Relaxed structures from a DFT study of adsorbed atomic F on the (0001) surface of Ru (P63/mmc); unreconstructed, on the vicinal (01-19) surface with terraces 10.5 Å wide on average, between A and B steps in turn, one F per 8.1 Å of step

They can include metastable forms, forms that only their symmetry keeps from distorting, and reference structures, such as a clean host or a free molecule. Many lattices were held, and may come from another functional.

A slab (1 F and 138 Ru atoms), relaxed in PBEsol with the first 69 atoms held:
139
Lattice="8.0601 0 0 4.0301 21.3647 0 0 0 24.2" pbc="T T F"
Ru 2.687 12.112 5.488
Ru 5.373 12.112 5.488
Ru 8.06 12.112 5.488
Ru 1.343 1.81 5.565
Ru 4.03 1.81 5.565
Ru 6.717 1.81 5.565
Ru 4.03 14.392 5.949
Ru 6.717 14.392 5.949
Ru 9.403 14.392 5.949
Ru 2.687 4.09 6.026
Ru 5.373 4.09 6.026
Ru 8.06 4.09 6.026
Ru 5.373 16.673 6.41
Ru 8.06 16.673 6.41
Ru 10.747 16.673 6.41
Ru 1.343 6.371 6.487
Ru 4.03 6.371 6.487
Ru 6.717 6.371 6.487
Ru 2.687 8.651 6.949
Ru 5.373 8.651 6.949
Ru 8.06 8.651 6.949
Ru 4.03 18.954 6.872
Ru 6.717 18.954 6.872
Ru 9.403 18.954 6.872
Ru 5.373 21.234 7.333
Ru 8.06 21.234 7.333
Ru 10.747 21.234 7.333
Ru 4.03 10.932 7.41
Ru 6.717 10.932 7.41
Ru 9.403 10.932 7.41
Ru 2.687 2.15 7.794
Ru 5.373 2.15 7.794
Ru 8.06 2.15 7.794
Ru 2.687 13.213 7.871
Ru 5.373 13.213 7.871
Ru 8.06 13.213 7.871
Ru 1.343 4.431 8.255
Ru 4.03 4.431 8.255
Ru 6.717 4.431 8.255
Ru 4.03 15.493 8.332
Ru 6.717 15.493 8.332
Ru 9.403 15.493 8.332
Ru 2.687 6.711 8.717
Ru 5.373 6.711 8.717
Ru 8.06 6.711 8.717
Ru 5.373 17.774 8.793
Ru 8.06 17.774 8.793
Ru 10.747 17.774 8.793
Ru 4.03 8.992 9.178
Ru 6.717 8.992 9.178
Ru 9.403 8.992 9.178
Ru 4.03 20.054 9.255
Ru 6.717 20.054 9.255
Ru 9.403 20.054 9.255
Ru 2.687 11.272 9.639
Ru 5.373 11.272 9.639
Ru 8.06 11.272 9.639
Ru 1.343 0.97 9.716
Ru 4.03 0.97 9.716
Ru 6.717 0.97 9.716
Ru 4.03 13.553 10.1
Ru 6.717 13.553 10.1
Ru 9.403 13.553 10.1
Ru 2.687 3.251 10.177
Ru 5.373 3.251 10.177
Ru 8.06 3.251 10.177
Ru 5.373 15.834 10.562
Ru 8.06 15.834 10.562
Ru 10.747 15.834 10.562
Ru 1.343 5.531 10.637
Ru 4.029 5.529 10.634
Ru 6.717 5.529 10.634
Ru 4.028 18.122 11.011
Ru 6.719 18.122 11.011
Ru 9.403 18.119 11.011
Ru 2.687 7.821 11.091
Ru 5.373 7.821 11.091
Ru 8.059 7.821 11.091
Ru 5.373 20.407 11.521
Ru 8.055 20.417 11.496
Ru 10.752 20.417 11.496
Ru 4.029 10.114 11.558
Ru 6.718 10.114 11.558
Ru 9.403 10.115 11.558
Ru 2.692 1.315 11.962
Ru 5.373 1.314 11.962
Ru 8.055 1.315 11.962
Ru 2.686 12.379 12.035
Ru 5.373 12.378 12.035
Ru 8.06 12.379 12.035
Ru 1.343 3.595 12.419
Ru 4.031 3.584 12.437
Ru 6.715 3.584 12.437
Ru 4.03 14.652 12.512
Ru 6.717 14.652 12.512
Ru 9.403 14.651 12.511
Ru 2.686 5.866 12.874
Ru 5.373 5.866 12.876
Ru 8.061 5.866 12.874
Ru 5.373 16.923 12.94
Ru 8.062 16.922 12.942
Ru 10.745 16.922 12.942
Ru 4.031 8.141 13.319
Ru 6.715 8.141 13.319
Ru 9.403 8.143 13.32
Ru 4.029 19.209 13.403
Ru 6.718 19.209 13.403
Ru 9.403 19.206 13.394
Ru 2.686 10.467 13.824
Ru 5.373 10.465 13.823
Ru 8.061 10.467 13.824
Ru 4.051 0.139 13.873
Ru 6.696 0.139 13.873
Ru 1.343 0.16 13.883
Ru 4.03 12.735 14.202
Ru 6.717 12.735 14.202
Ru 9.403 12.735 14.203
Ru 2.683 2.432 14.274
Ru 5.373 2.426 14.268
Ru 8.064 2.432 14.274
Ru 5.373 14.994 14.646
Ru 1.343 4.724 14.722
Ru 4.031 4.707 14.724
Ru 6.716 4.707 14.724
Ru 8.061 14.993 14.65
Ru 10.746 14.993 14.65
Ru 4.029 17.293 15.094
Ru 6.718 17.293 15.094
Ru 9.403 17.3 15.096
Ru 2.688 7.015 15.164
Ru 5.373 7.007 15.162
Ru 8.058 7.015 15.164
Ru 5.373 19.423 15.512
Ru 8.062 19.458 15.502
Ru 10.745 19.458 15.502
Ru 4.031 9.174 15.582
Ru 6.716 9.174 15.582
Ru 9.403 9.173 15.583
F 1.343 1.471 15.767

A slab (1 F and 138 Ru atoms), relaxed in PBEsol with the first 69 atoms held:
139
Lattice="8.0601 0 0 4.0301 21.3647 0 0 0 24.2" pbc="T T F"
Ru 2.687 12.112 5.488
Ru 5.373 12.112 5.488
Ru 8.06 12.112 5.488
Ru 1.343 1.81 5.565
Ru 4.03 1.81 5.565
Ru 6.717 1.81 5.565
Ru 4.03 14.392 5.949
Ru 6.717 14.392 5.949
Ru 9.403 14.392 5.949
Ru 2.687 4.09 6.026
Ru 5.373 4.09 6.026
Ru 8.06 4.09 6.026
Ru 5.373 16.673 6.41
Ru 8.06 16.673 6.41
Ru 10.747 16.673 6.41
Ru 1.343 6.371 6.487
Ru 4.03 6.371 6.487
Ru 6.717 6.371 6.487
Ru 2.687 8.651 6.949
Ru 5.373 8.651 6.949
Ru 8.06 8.651 6.949
Ru 4.03 18.954 6.872
Ru 6.717 18.954 6.872
Ru 9.403 18.954 6.872
Ru 5.373 21.234 7.333
Ru 8.06 21.234 7.333
Ru 10.747 21.234 7.333
Ru 4.03 10.932 7.41
Ru 6.717 10.932 7.41
Ru 9.403 10.932 7.41
Ru 2.687 2.15 7.794
Ru 5.373 2.15 7.794
Ru 8.06 2.15 7.794
Ru 2.687 13.213 7.871
Ru 5.373 13.213 7.871
Ru 8.06 13.213 7.871
Ru 1.343 4.431 8.255
Ru 4.03 4.431 8.255
Ru 6.717 4.431 8.255
Ru 4.03 15.493 8.332
Ru 6.717 15.493 8.332
Ru 9.403 15.493 8.332
Ru 2.687 6.711 8.717
Ru 5.373 6.711 8.717
Ru 8.06 6.711 8.717
Ru 5.373 17.774 8.793
Ru 8.06 17.774 8.793
Ru 10.747 17.774 8.793
Ru 4.03 8.992 9.178
Ru 6.717 8.992 9.178
Ru 9.403 8.992 9.178
Ru 4.03 20.054 9.255
Ru 6.717 20.054 9.255
Ru 9.403 20.054 9.255
Ru 2.687 11.272 9.639
Ru 5.373 11.272 9.639
Ru 8.06 11.272 9.639
Ru 1.343 0.97 9.716
Ru 4.03 0.97 9.716
Ru 6.717 0.97 9.716
Ru 4.03 13.553 10.1
Ru 6.717 13.553 10.1
Ru 9.403 13.553 10.1
Ru 2.687 3.251 10.177
Ru 5.373 3.251 10.177
Ru 8.06 3.251 10.177
Ru 5.373 15.834 10.562
Ru 8.06 15.834 10.562
Ru 10.747 15.834 10.562
Ru 1.344 5.531 10.637
Ru 4.03 5.532 10.636
Ru 6.716 5.531 10.637
Ru 4.03 18.117 11.015
Ru 6.716 18.125 11.013
Ru 9.404 18.125 11.013
Ru 2.686 7.82 11.093
Ru 5.374 7.82 11.093
Ru 8.06 7.823 11.093
Ru 5.375 20.409 11.496
Ru 8.06 20.427 11.48
Ru 10.745 20.409 11.496
Ru 4.03 10.113 11.559
Ru 6.716 10.116 11.558
Ru 9.404 10.116 11.558
Ru 2.685 1.313 11.969
Ru 5.375 1.313 11.969
Ru 8.06 1.312 11.973
Ru 2.689 12.379 12.036
Ru 5.371 12.379 12.036
Ru 8.06 12.378 12.034
Ru 1.341 3.588 12.426
Ru 4.03 3.586 12.424
Ru 6.719 3.588 12.426
Ru 4.03 14.653 12.512
Ru 6.72 14.654 12.512
Ru 9.401 14.654 12.512
Ru 2.686 5.865 12.875
Ru 5.374 5.865 12.875
Ru 8.06 5.867 12.876
Ru 5.379 16.927 12.943
Ru 10.741 16.927 12.943
Ru 8.06 16.93 12.952
Ru 4.03 8.138 13.32
Ru 6.717 8.141 13.321
Ru 9.404 8.141 13.321
Ru 4.03 19.207 13.407
Ru 6.72 19.22 13.406
Ru 9.4 19.22 13.406
Ru 2.688 10.462 13.822
Ru 5.372 10.462 13.822
Ru 8.06 10.467 13.826
Ru 1.347 0.152 13.865
Ru 4.03 0.166 13.875
Ru 6.713 0.152 13.865
Ru 4.03 12.746 14.205
Ru 6.722 12.736 14.204
Ru 9.398 12.736 14.204
Ru 2.686 2.43 14.27
Ru 5.374 2.43 14.27
Ru 8.06 2.432 14.274
Ru 5.374 14.995 14.647
Ru 8.06 14.972 14.646
Ru 10.746 14.995 14.647
Ru 1.34 4.692 14.726
Ru 4.03 4.693 14.723
Ru 6.72 4.692 14.726
Ru 4.03 17.249 15.081
Ru 6.713 17.337 15.102
Ru 9.407 17.337 15.102
Ru 2.687 7.009 15.161
Ru 5.373 7.009 15.161
Ru 8.06 7.013 15.162
Ru 5.351 19.45 15.547
Ru 10.769 19.45 15.547
Ru 8.06 19.483 15.503
Ru 4.03 9.166 15.581
Ru 6.717 9.168 15.584
Ru 9.403 9.168 15.584
F 4.03 19.98 17.082

A slab (1 F and 138 Ru atoms), relaxed in PBEsol with the first 69 atoms held:
139
Lattice="8.0601 0 0 4.0301 21.3647 0 0 0 24.2" pbc="T T F"
Ru 2.687 12.112 5.488
Ru 5.373 12.112 5.488
Ru 8.06 12.112 5.488
Ru 1.343 1.81 5.565
Ru 4.03 1.81 5.565
Ru 6.717 1.81 5.565
Ru 4.03 14.392 5.949
Ru 6.717 14.392 5.949
Ru 9.403 14.392 5.949
Ru 2.687 4.09 6.026
Ru 5.373 4.09 6.026
Ru 8.06 4.09 6.026
Ru 5.373 16.673 6.41
Ru 8.06 16.673 6.41
Ru 10.747 16.673 6.41
Ru 1.343 6.371 6.487
Ru 4.03 6.371 6.487
Ru 6.717 6.371 6.487
Ru 2.687 8.651 6.949
Ru 5.373 8.651 6.949
Ru 8.06 8.651 6.949
Ru 4.03 18.954 6.872
Ru 6.717 18.954 6.872
Ru 9.403 18.954 6.872
Ru 5.373 21.234 7.333
Ru 8.06 21.234 7.333
Ru 10.747 21.234 7.333
Ru 4.03 10.932 7.41
Ru 6.717 10.932 7.41
Ru 9.403 10.932 7.41
Ru 2.687 2.15 7.794
Ru 5.373 2.15 7.794
Ru 8.06 2.15 7.794
Ru 2.687 13.213 7.871
Ru 5.373 13.213 7.871
Ru 8.06 13.213 7.871
Ru 1.343 4.431 8.255
Ru 4.03 4.431 8.255
Ru 6.717 4.431 8.255
Ru 4.03 15.493 8.332
Ru 6.717 15.493 8.332
Ru 9.403 15.493 8.332
Ru 2.687 6.711 8.717
Ru 5.373 6.711 8.717
Ru 8.06 6.711 8.717
Ru 5.373 17.774 8.793
Ru 8.06 17.774 8.793
Ru 10.747 17.774 8.793
Ru 4.03 8.992 9.178
Ru 6.717 8.992 9.178
Ru 9.403 8.992 9.178
Ru 4.03 20.054 9.255
Ru 6.717 20.054 9.255
Ru 9.403 20.054 9.255
Ru 2.687 11.272 9.639
Ru 5.373 11.272 9.639
Ru 8.06 11.272 9.639
Ru 1.343 0.97 9.716
Ru 4.03 0.97 9.716
Ru 6.717 0.97 9.716
Ru 4.03 13.553 10.1
Ru 6.717 13.553 10.1
Ru 9.403 13.553 10.1
Ru 2.687 3.251 10.177
Ru 5.373 3.251 10.177
Ru 8.06 3.251 10.177
Ru 5.373 15.834 10.562
Ru 8.06 15.834 10.562
Ru 10.747 15.834 10.562
Ru 1.343 5.53 10.636
Ru 4.026 5.533 10.638
Ru 6.721 5.533 10.638
Ru 4.029 18.119 11.008
Ru 6.717 18.119 11.008
Ru 9.403 18.12 11.009
Ru 2.686 7.817 11.094
Ru 5.373 7.821 11.092
Ru 8.061 7.817 11.094
Ru 5.373 20.41 11.491
Ru 8.06 20.411 11.493
Ru 10.747 20.411 11.493
Ru 4.029 10.115 11.556
Ru 6.717 10.115 11.556
Ru 9.403 10.116 11.557
Ru 2.687 1.309 11.974
Ru 5.373 1.311 11.965
Ru 8.06 1.309 11.974
Ru 2.686 12.38 12.036
Ru 5.373 12.38 12.035
Ru 8.061 12.38 12.036
Ru 1.343 3.589 12.429
Ru 4.031 3.584 12.42
Ru 6.716 3.584 12.42
Ru 4.03 14.653 12.512
Ru 6.717 14.653 12.512
Ru 9.403 14.653 12.513
Ru 2.681 5.862 12.882
Ru 5.373 5.857 12.888
Ru 8.066 5.862 12.882
Ru 5.373 16.926 12.942
Ru 8.061 16.925 12.943
Ru 10.746 16.925 12.943
Ru 4.027 8.146 13.321
Ru 6.72 8.146 13.321
Ru 9.403 8.146 13.319
Ru 4.03 19.21 13.395
Ru 6.717 19.21 13.395
Ru 9.403 19.206 13.392
Ru 2.684 10.468 13.823
Ru 5.373 10.468 13.815
Ru 8.063 10.468 13.823
Ru 1.343 0.155 13.878
Ru 4.031 0.158 13.881
Ru 6.716 0.158 13.881
Ru 4.031 12.739 14.204
Ru 6.716 12.739 14.204
Ru 9.403 12.74 14.204
Ru 2.697 2.395 14.257
Ru 5.373 2.421 14.277
Ru 8.05 2.395 14.257
Ru 5.373 14.995 14.647
Ru 8.059 14.994 14.65
Ru 10.748 14.994 14.65
Ru 4.058 4.701 14.718
Ru 6.689 4.701 14.718
Ru 1.343 4.692 14.751
Ru 4.03 17.307 15.097
Ru 6.717 17.307 15.097
Ru 9.403 17.306 15.099
Ru 2.71 7.036 15.156
Ru 5.373 7.02 15.153
Ru 8.037 7.036 15.156
Ru 5.373 19.463 15.498
Ru 8.061 19.462 15.496
Ru 10.746 19.462 15.496
Ru 4.031 9.184 15.582
Ru 6.716 9.184 15.582
Ru 9.403 9.172 15.588
F 1.343 4.295 16.642

A slab (1 F and 138 Ru atoms), relaxed in PBEsol with the first 69 atoms held:
139
Lattice="8.0601 0 0 4.0301 21.3647 0 0 0 24.2" pbc="T T F"
Ru 2.687 12.112 5.488
Ru 5.373 12.112 5.488
Ru 8.06 12.112 5.488
Ru 1.343 1.81 5.565
Ru 4.03 1.81 5.565
Ru 6.717 1.81 5.565
Ru 4.03 14.392 5.949
Ru 6.717 14.392 5.949
Ru 9.403 14.392 5.949
Ru 2.687 4.09 6.026
Ru 5.373 4.09 6.026
Ru 8.06 4.09 6.026
Ru 5.373 16.673 6.41
Ru 8.06 16.673 6.41
Ru 10.747 16.673 6.41
Ru 1.343 6.371 6.487
Ru 4.03 6.371 6.487
Ru 6.717 6.371 6.487
Ru 2.687 8.651 6.949
Ru 5.373 8.651 6.949
Ru 8.06 8.651 6.949
Ru 4.03 18.954 6.872
Ru 6.717 18.954 6.872
Ru 9.403 18.954 6.872
Ru 5.373 21.234 7.333
Ru 8.06 21.234 7.333
Ru 10.747 21.234 7.333
Ru 4.03 10.932 7.41
Ru 6.717 10.932 7.41
Ru 9.403 10.932 7.41
Ru 2.687 2.15 7.794
Ru 5.373 2.15 7.794
Ru 8.06 2.15 7.794
Ru 2.687 13.213 7.871
Ru 5.373 13.213 7.871
Ru 8.06 13.213 7.871
Ru 1.343 4.431 8.255
Ru 4.03 4.431 8.255
Ru 6.717 4.431 8.255
Ru 4.03 15.493 8.332
Ru 6.717 15.493 8.332
Ru 9.403 15.493 8.332
Ru 2.687 6.711 8.717
Ru 5.373 6.711 8.717
Ru 8.06 6.711 8.717
Ru 5.373 17.774 8.793
Ru 8.06 17.774 8.793
Ru 10.747 17.774 8.793
Ru 4.03 8.992 9.178
Ru 6.717 8.992 9.178
Ru 9.403 8.992 9.178
Ru 4.03 20.054 9.255
Ru 6.717 20.054 9.255
Ru 9.403 20.054 9.255
Ru 2.687 11.272 9.639
Ru 5.373 11.272 9.639
Ru 8.06 11.272 9.639
Ru 1.343 0.97 9.716
Ru 4.03 0.97 9.716
Ru 6.717 0.97 9.716
Ru 4.03 13.553 10.1
Ru 6.717 13.553 10.1
Ru 9.403 13.553 10.1
Ru 2.687 3.251 10.177
Ru 5.373 3.251 10.177
Ru 8.06 3.251 10.177
Ru 5.373 15.834 10.562
Ru 8.06 15.834 10.562
Ru 10.747 15.834 10.562
Ru 1.344 5.531 10.637
Ru 4.029 5.531 10.637
Ru 6.717 5.53 10.637
Ru 4.028 18.125 11.019
Ru 6.717 18.123 11.011
Ru 9.405 18.125 11.019
Ru 2.687 7.819 11.092
Ru 5.373 7.822 11.092
Ru 8.06 7.822 11.092
Ru 5.373 20.418 11.488
Ru 8.061 20.418 11.488
Ru 10.747 20.408 11.499
Ru 4.029 10.114 11.559
Ru 6.717 10.114 11.558
Ru 9.404 10.114 11.559
Ru 2.687 1.31 11.97
Ru 5.372 1.313 11.972
Ru 8.061 1.313 11.972
Ru 2.687 12.379 12.035
Ru 5.372 12.379 12.035
Ru 8.061 12.379 12.035
Ru 1.342 3.586 12.425
Ru 4.031 3.586 12.425
Ru 6.717 3.587 12.427
Ru 4.03 14.652 12.511
Ru 6.717 14.656 12.509
Ru 9.403 14.652 12.511
Ru 2.687 5.866 12.874
Ru 5.374 5.865 12.875
Ru 8.059 5.865 12.875
Ru 5.37 16.927 12.944
Ru 8.064 16.927 12.944
Ru 10.747 16.928 12.944
Ru 4.03 8.139 13.32
Ru 6.717 8.142 13.32
Ru 9.404 8.139 13.32
Ru 4.023 19.209 13.417
Ru 6.717 19.22 13.401
Ru 9.41 19.209 13.417
Ru 2.687 10.463 13.823
Ru 5.373 10.463 13.824
Ru 8.06 10.463 13.824
Ru 6.717 0.142 13.86
Ru 1.343 0.161 13.875
Ru 4.03 0.161 13.875
Ru 4.029 12.74 14.205
Ru 6.717 12.74 14.201
Ru 9.405 12.74 14.205
Ru 2.687 2.426 14.27
Ru 5.37 2.432 14.272
Ru 8.063 2.432 14.272
Ru 5.377 14.985 14.644
Ru 8.056 14.985 14.644
Ru 10.747 14.99 14.648
Ru 1.342 4.693 14.724
Ru 4.031 4.693 14.724
Ru 6.717 4.689 14.728
Ru 4.031 17.306 15.1
Ru 6.717 17.305 15.092
Ru 9.402 17.306 15.1
Ru 2.687 7.01 15.162
Ru 5.373 7.01 15.161
Ru 8.061 7.01 15.161
Ru 5.403 19.465 15.508
Ru 8.031 19.465 15.508
Ru 4.031 9.167 15.583
Ru 6.717 9.167 15.583
Ru 9.403 9.167 15.583
Ru 10.747 19.433 15.573
F 10.747 20.137 17.33

A slab (1 F and 138 Ru atoms), relaxed in PBEsol with the first 69 atoms held:
139
Lattice="8.0601 0 0 4.0301 21.3647 0 0 0 24.2" pbc="T T F"
Ru 2.687 12.112 5.488
Ru 5.373 12.112 5.488
Ru 8.06 12.112 5.488
Ru 1.343 1.81 5.565
Ru 4.03 1.81 5.565
Ru 6.717 1.81 5.565
Ru 4.03 14.392 5.949
Ru 6.717 14.392 5.949
Ru 9.403 14.392 5.949
Ru 2.687 4.09 6.026
Ru 5.373 4.09 6.026
Ru 8.06 4.09 6.026
Ru 5.373 16.673 6.41
Ru 8.06 16.673 6.41
Ru 10.747 16.673 6.41
Ru 1.343 6.371 6.487
Ru 4.03 6.371 6.487
Ru 6.717 6.371 6.487
Ru 2.687 8.651 6.949
Ru 5.373 8.651 6.949
Ru 8.06 8.651 6.949
Ru 4.03 18.954 6.872
Ru 6.717 18.954 6.872
Ru 9.403 18.954 6.872
Ru 5.373 21.234 7.333
Ru 8.06 21.234 7.333
Ru 10.747 21.234 7.333
Ru 4.03 10.932 7.41
Ru 6.717 10.932 7.41
Ru 9.403 10.932 7.41
Ru 2.687 2.15 7.794
Ru 5.373 2.15 7.794
Ru 8.06 2.15 7.794
Ru 2.687 13.213 7.871
Ru 5.373 13.213 7.871
Ru 8.06 13.213 7.871
Ru 1.343 4.431 8.255
Ru 4.03 4.431 8.255
Ru 6.717 4.431 8.255
Ru 4.03 15.493 8.332
Ru 6.717 15.493 8.332
Ru 9.403 15.493 8.332
Ru 2.687 6.711 8.717
Ru 5.373 6.711 8.717
Ru 8.06 6.711 8.717
Ru 5.373 17.774 8.793
Ru 8.06 17.774 8.793
Ru 10.747 17.774 8.793
Ru 4.03 8.992 9.178
Ru 6.717 8.992 9.178
Ru 9.403 8.992 9.178
Ru 4.03 20.054 9.255
Ru 6.717 20.054 9.255
Ru 9.403 20.054 9.255
Ru 2.687 11.272 9.639
Ru 5.373 11.272 9.639
Ru 8.06 11.272 9.639
Ru 1.343 0.97 9.716
Ru 4.03 0.97 9.716
Ru 6.717 0.97 9.716
Ru 4.03 13.553 10.1
Ru 6.717 13.553 10.1
Ru 9.403 13.553 10.1
Ru 2.687 3.251 10.177
Ru 5.373 3.251 10.177
Ru 8.06 3.251 10.177
Ru 5.373 15.834 10.562
Ru 8.06 15.834 10.562
Ru 10.747 15.834 10.562
Ru 1.343 5.53 10.637
Ru 4.03 5.53 10.637
Ru 6.717 5.53 10.637
Ru 4.027 18.118 11.01
Ru 6.719 18.118 11.01
Ru 9.403 18.123 11.009
Ru 2.686 7.821 11.092
Ru 5.373 7.82 11.092
Ru 8.061 7.821 11.092
Ru 5.373 20.415 11.493
Ru 8.059 20.417 11.493
Ru 10.748 20.417 11.493
Ru 4.028 10.112 11.557
Ru 6.719 10.112 11.557
Ru 9.403 10.112 11.558
Ru 2.685 1.312 11.966
Ru 5.373 1.312 11.964
Ru 8.061 1.312 11.966
Ru 2.681 12.374 12.043
Ru 5.373 12.373 12.039
Ru 8.066 12.374 12.043
Ru 1.343 3.587 12.427
Ru 4.029 3.586 12.425
Ru 6.718 3.586 12.425
Ru 4.034 14.661 12.524
Ru 6.712 14.661 12.524
Ru 9.403 14.659 12.485
Ru 2.687 5.863 12.875
Ru 5.373 5.864 12.874
Ru 8.06 5.863 12.875
Ru 5.373 16.928 12.941
Ru 8.056 16.924 12.952
Ru 10.751 16.924 12.952
Ru 4.03 8.137 13.318
Ru 6.717 8.137 13.318
Ru 9.403 8.135 13.322
Ru 4.032 19.217 13.394
Ru 6.714 19.217 13.394
Ru 9.403 19.218 13.391
Ru 2.688 10.462 13.825
Ru 5.373 10.458 13.818
Ru 8.059 10.462 13.825
Ru 1.343 0.161 13.881
Ru 4.029 0.167 13.88
Ru 6.718 0.167 13.88
Ru 4.059 12.716 14.186
Ru 6.688 12.716 14.186
Ru 9.403 12.739 14.204
Ru 2.686 2.428 14.272
Ru 5.373 2.428 14.27
Ru 8.061 2.428 14.272
Ru 5.373 15.004 14.648
Ru 1.343 4.695 14.726
Ru 4.031 4.691 14.725
Ru 6.716 4.691 14.725
Ru 8.066 14.995 14.66
Ru 10.74 14.995 14.66
Ru 4.037 17.317 15.098
Ru 6.709 17.317 15.098
Ru 9.403 17.362 15.091
Ru 2.686 7.009 15.162
Ru 5.373 7.008 15.159
Ru 8.061 7.009 15.162
Ru 5.373 19.466 15.501
Ru 8.054 19.483 15.495
Ru 10.753 19.483 15.495
Ru 4.028 9.166 15.581
Ru 6.719 9.166 15.581
Ru 9.403 9.164 15.584
F 9.403 14.052 16.134

A slab (1 F and 138 Ru atoms), relaxed in PBEsol with the first 69 atoms held:
139
Lattice="8.0601 0 0 4.0301 21.3647 0 0 0 24.2" pbc="T T F"
Ru 2.687 12.112 5.488
Ru 5.373 12.112 5.488
Ru 8.06 12.112 5.488
Ru 1.343 1.81 5.565
Ru 4.03 1.81 5.565
Ru 6.717 1.81 5.565
Ru 4.03 14.392 5.949
Ru 6.717 14.392 5.949
Ru 9.403 14.392 5.949
Ru 2.687 4.09 6.026
Ru 5.373 4.09 6.026
Ru 8.06 4.09 6.026
Ru 5.373 16.673 6.41
Ru 8.06 16.673 6.41
Ru 10.747 16.673 6.41
Ru 1.343 6.371 6.487
Ru 4.03 6.371 6.487
Ru 6.717 6.371 6.487
Ru 2.687 8.651 6.949
Ru 5.373 8.651 6.949
Ru 8.06 8.651 6.949
Ru 4.03 18.954 6.872
Ru 6.717 18.954 6.872
Ru 9.403 18.954 6.872
Ru 5.373 21.234 7.333
Ru 8.06 21.234 7.333
Ru 10.747 21.234 7.333
Ru 4.03 10.932 7.41
Ru 6.717 10.932 7.41
Ru 9.403 10.932 7.41
Ru 2.687 2.15 7.794
Ru 5.373 2.15 7.794
Ru 8.06 2.15 7.794
Ru 2.687 13.213 7.871
Ru 5.373 13.213 7.871
Ru 8.06 13.213 7.871
Ru 1.343 4.431 8.255
Ru 4.03 4.431 8.255
Ru 6.717 4.431 8.255
Ru 4.03 15.493 8.332
Ru 6.717 15.493 8.332
Ru 9.403 15.493 8.332
Ru 2.687 6.711 8.717
Ru 5.373 6.711 8.717
Ru 8.06 6.711 8.717
Ru 5.373 17.774 8.793
Ru 8.06 17.774 8.793
Ru 10.747 17.774 8.793
Ru 4.03 8.992 9.178
Ru 6.717 8.992 9.178
Ru 9.403 8.992 9.178
Ru 4.03 20.054 9.255
Ru 6.717 20.054 9.255
Ru 9.403 20.054 9.255
Ru 2.687 11.272 9.639
Ru 5.373 11.272 9.639
Ru 8.06 11.272 9.639
Ru 1.343 0.97 9.716
Ru 4.03 0.97 9.716
Ru 6.717 0.97 9.716
Ru 4.03 13.553 10.1
Ru 6.717 13.553 10.1
Ru 9.403 13.553 10.1
Ru 2.687 3.251 10.177
Ru 5.373 3.251 10.177
Ru 8.06 3.251 10.177
Ru 5.373 15.834 10.562
Ru 8.06 15.834 10.562
Ru 10.747 15.834 10.562
Ru 1.344 5.531 10.635
Ru 4.029 5.531 10.635
Ru 6.717 5.531 10.637
Ru 4.03 18.12 11.009
Ru 6.717 18.121 11.009
Ru 9.404 18.12 11.009
Ru 2.687 7.822 11.084
Ru 5.368 7.824 11.096
Ru 8.065 7.824 11.096
Ru 5.374 20.416 11.494
Ru 8.059 20.416 11.494
Ru 10.747 20.411 11.494
Ru 4.031 10.113 11.562
Ru 6.717 10.119 11.56
Ru 9.402 10.113 11.562
Ru 2.687 1.311 11.97
Ru 5.373 1.312 11.962
Ru 8.061 1.312 11.962
Ru 2.687 12.381 12.04
Ru 5.374 12.379 12.039
Ru 8.059 12.379 12.039
Ru 1.346 3.587 12.425
Ru 4.027 3.587 12.425
Ru 6.717 3.588 12.427
Ru 4.029 14.651 12.513
Ru 6.717 14.654 12.511
Ru 9.404 14.651 12.513
Ru 2.687 5.871 12.882
Ru 5.376 5.866 12.872
Ru 8.058 5.866 12.872
Ru 5.374 16.927 12.942
Ru 8.06 16.927 12.942
Ru 10.747 16.927 12.944
Ru 4.039 8.148 13.326
Ru 6.717 8.135 13.306
Ru 9.395 8.148 13.326
Ru 4.032 19.211 13.395
Ru 6.717 19.213 13.396
Ru 9.401 19.211 13.395
Ru 2.687 10.457 13.786
Ru 5.366 10.455 13.84
Ru 8.067 10.455 13.84
Ru 1.342 0.16 13.88
Ru 4.031 0.16 13.88
Ru 6.717 0.163 13.882
Ru 4.032 12.739 14.204
Ru 6.717 12.748 14.21
Ru 9.401 12.739 14.204
Ru 2.687 2.432 14.27
Ru 5.379 2.422 14.269
Ru 8.055 2.422 14.269
Ru 5.374 14.992 14.647
Ru 8.059 14.992 14.647
Ru 1.339 4.701 14.725
Ru 4.034 4.701 14.725
Ru 6.717 4.679 14.72
Ru 10.747 14.994 14.651
Ru 2.687 6.964 15.146
Ru 4.029 17.308 15.097
Ru 6.717 17.31 15.096
Ru 9.405 17.308 15.097
Ru 5.365 7.018 15.16
Ru 8.068 7.018 15.16
Ru 5.373 19.462 15.499
Ru 8.06 19.462 15.499
Ru 10.747 19.466 15.495
Ru 4.085 9.186 15.637
Ru 6.717 9.159 15.564
Ru 9.349 9.186 15.637
F 2.687 9.567 17.121
